Relaxed structures from a DFT study of the aqueous cleavage of the Si-O bond of SiF3-OSi(OSiH3)3 (a cluster model of SiO2) by H3PO4; 3 further explicit waters

They can include metastable forms and fragments. Learned potentials proposed many of the starting structures.

The products' complex (3 F, 18 H, 11 O, 1 P and 5 Si atoms, singlet), relaxed in B3LYP-D4 in a continuum of water:
38
pbc="F F F"
F 1.208 -2.591 -2.067
Si 2.252 -2.263 -0.855
F 3.773 -1.892 -1.303
F 2.659 -3.893 -0.75
O 0.039 -0.584 1.807
Si -1.189 -0.072 0.875
O -2.553 -0.134 1.736
Si -4.169 0.155 1.908
O -1.324 -1.027 -0.458
Si -1.946 -2.524 -0.871
O -0.894 1.423 0.353
Si -1.321 2.937 -0.137
O 1.717 1.899 -1.569
P 1.468 0.502 -2.024
O 1.817 -0.536 -0.951
O 2.319 0.286 -3.341
O -0.016 0.248 -2.492
O 2.537 2.708 0.647
O 1.926 1.241 2.571
O 1.779 -2.217 0.739
H -4.765 0.453 0.584
H -4.354 1.31 2.816
H -4.796 -1.054 2.488
H -1.918 -2.606 -2.345
H -3.335 -2.611 -0.365
H -1.116 -3.585 -0.261
H -0.261 3.88 0.282
H -2.606 3.304 0.506
H -1.476 2.959 -1.608
H 2.691 0.708 2.839
H 2.184 2.334 -0.264
H 2.108 -0.504 -3.869
H 2.263 2.066 1.445
H 2.106 3.568 0.796
H 1.855 -3.059 1.212
H 0.703 -1.219 1.406
H 1.219 0.59 2.333
H -0.587 -0.199 -1.817

An intermediate (3 F, 18 H, 11 O, 1 P and 5 Si atoms, singlet), relaxed in B3LYP-D4 in a continuum of water:
38
pbc="F F F"
F -1.378 -3.03 1.194
Si -1.57 -1.614 0.425
F -2.236 -0.928 1.824
F -2.965 -1.303 -0.359
O -0.309 -0.528 0.44
Si -0.177 0.981 1.05
O 0.029 0.971 2.65
Si -0.266 0.17 4.066
O 1.162 1.626 0.376
Si 2.625 2.212 0.926
O -1.449 1.865 0.611
Si -2.972 2.381 0.988
O -2.064 -2.654 -3.19
P -0.797 -1.984 -2.516
O -1.051 -0.441 -2.68
O 0.488 -2.431 -3.136
O -0.923 -2.382 -1.038
O 1.081 1.11 -2.369
O 2.316 -1.538 0.144
O 2.508 -1.091 -2.354
H 0.676 0.717 5.069
H -0.023 -1.279 3.888
H -1.658 0.413 4.506
H 3.472 2.399 -0.271
H 2.405 3.502 1.616
H 3.235 1.234 1.853
H -3.19 2.27 2.449
H -3.086 3.794 0.563
H -3.962 1.556 0.26
H -2.11 -2.564 -4.158
H -0.255 0.164 -2.575
H 1.758 -1.692 -2.727
H 1.112 1.458 -1.45
H 1.197 1.869 -2.962
H 2.368 -2.48 0.37
H 1.377 -1.287 0.279
H 2.113 -0.166 -2.422
H 2.517 -1.299 -1.34

The reactants' complex (3 F, 18 H, 11 O, 1 P and 5 Si atoms, singlet), relaxed in B3LYP-D4 in a continuum of water:
38
pbc="F F F"
F 3.024 -2.736 -0.187
Si 1.976 -1.592 0.201
F 1.652 -1.933 1.713
F 2.841 -0.272 0.062
O 0.767 -1.758 -0.816
Si -0.357 -1.113 -1.804
O -0.411 -1.981 -3.156
Si 0.063 -3.295 -4.038
O -0.007 0.41 -2.159
Si -0.109 2.015 -1.774
O -1.813 -1.226 -1.06
Si -3.377 -1.429 -1.635
O -0.236 -0.024 3.393
P -0.72 0.233 1.932
O -1.658 -1.001 1.657
O -1.687 1.468 1.94
O 0.381 0.371 0.933
O 2.12 0.817 3.931
O 2.018 2.402 1.709
O -0.386 3.704 2.005
H -1.12 -4.153 -4.273
H 1.097 -4.044 -3.287
H 0.609 -2.817 -5.327
H 1.146 2.456 -1.133
H -0.289 2.746 -3.051
H -1.273 2.259 -0.898
H -3.618 -0.451 -2.719
H -4.269 -1.183 -0.484
H -3.532 -2.81 -2.141
H 0.722 0.281 3.617
H -1.799 -1.157 0.69
H -1.213 2.373 1.984
H 2.279 1.434 3.175
H 2.788 0.119 3.84
H 2.733 2.686 1.121
H 1.544 1.67 1.244
H 0.549 3.392 1.922
H -0.437 4.14 2.87

An intermediate (3 F, 18 H, 11 O, 1 P and 5 Si atoms, singlet), relaxed in B3LYP-D4 in a continuum of water:
38
pbc="F F F"
F 2.743 -1.912 -1.763
Si 1.536 -1.431 -0.746
F 2.434 -0.2 -0.188
F 1.447 -2.886 -0.052
O 0.298 -0.889 0.585
Si 0.3 0.508 1.522
O -1.04 0.426 2.413
Si -1.704 -0.098 3.84
O 1.589 0.509 2.48
Si 3.218 0.692 2.696
O 0.242 1.777 0.551
Si 0.583 2.74 -0.743
O 0.481 -1.082 -1.952
P -1.015 -0.957 -2.44
O -1.831 -2.132 -2.045
O -1.543 0.409 -1.896
O -0.902 -0.805 -3.985
O 0.703 1.012 -4.856
O -3.126 0.256 0.13
O -1.82 -2.236 0.654
H -1.22 -1.467 4.133
H -3.172 -0.094 3.667
H -1.309 0.824 4.928
H 3.898 -0.598 2.44
H 3.733 1.737 1.783
H 3.428 1.1 4.103
H 1.571 3.756 -0.311
H -0.666 3.404 -1.172
H 1.151 1.937 -1.847
H 1.505 0.625 -5.244
H -1.935 -2.427 -0.312
H -2.916 -0.621 0.51
H -0.26 -0.089 -4.332
H 1.02 1.538 -4.103
H -2.158 0.368 -1.078
H -2.873 0.887 0.824
H -1.833 -3.083 1.125
H -0.554 -1.498 0.682

An intermediate (3 F, 18 H, 11 O, 1 P and 5 Si atoms, singlet), relaxed in B3LYP-D4 in a continuum of water:
38
pbc="F F F"
F 0.903 0.255 3.927
Si 0.567 0.017 2.303
F 1.396 -1.482 2.394
F 0.006 1.595 2.182
O 0.372 -0.237 0.617
Si 0.231 0.563 -0.748
O 0.831 2.066 -0.753
Si 0.746 3.592 -0.131
O -1.374 0.634 -1.123
Si -2.282 1.108 -2.442
O 0.996 -0.243 -1.952
Si 1.895 0.211 -3.282
O -0.99 -0.687 2.709
P -2.207 -1.227 1.941
O -2.818 -0.079 1.05
O -3.338 -1.488 3.013
O -1.975 -2.495 1.188
O 0.371 -3.399 0.932
O 2.347 0.771 1.927
O 1.098 -3.019 -1.469
H 1.128 4.525 -1.217
H -0.634 3.89 0.316
H 1.697 3.733 0.994
H -1.89 0.298 -3.617
H -3.696 0.873 -2.085
H -2.036 2.543 -2.709
H 2.093 -1.008 -4.093
H 3.196 0.759 -2.839
H 1.147 1.234 -4.048
H -0.614 -3.089 1.014
H -2.293 0.177 0.246
H -3.558 -0.735 3.588
H 0.66 -3.254 -0.055
H 0.879 -2.743 1.482
H 2.516 1.648 2.313
H 3.092 0.203 2.19
H 1.035 -2.059 -1.666
H 0.503 -3.453 -2.101
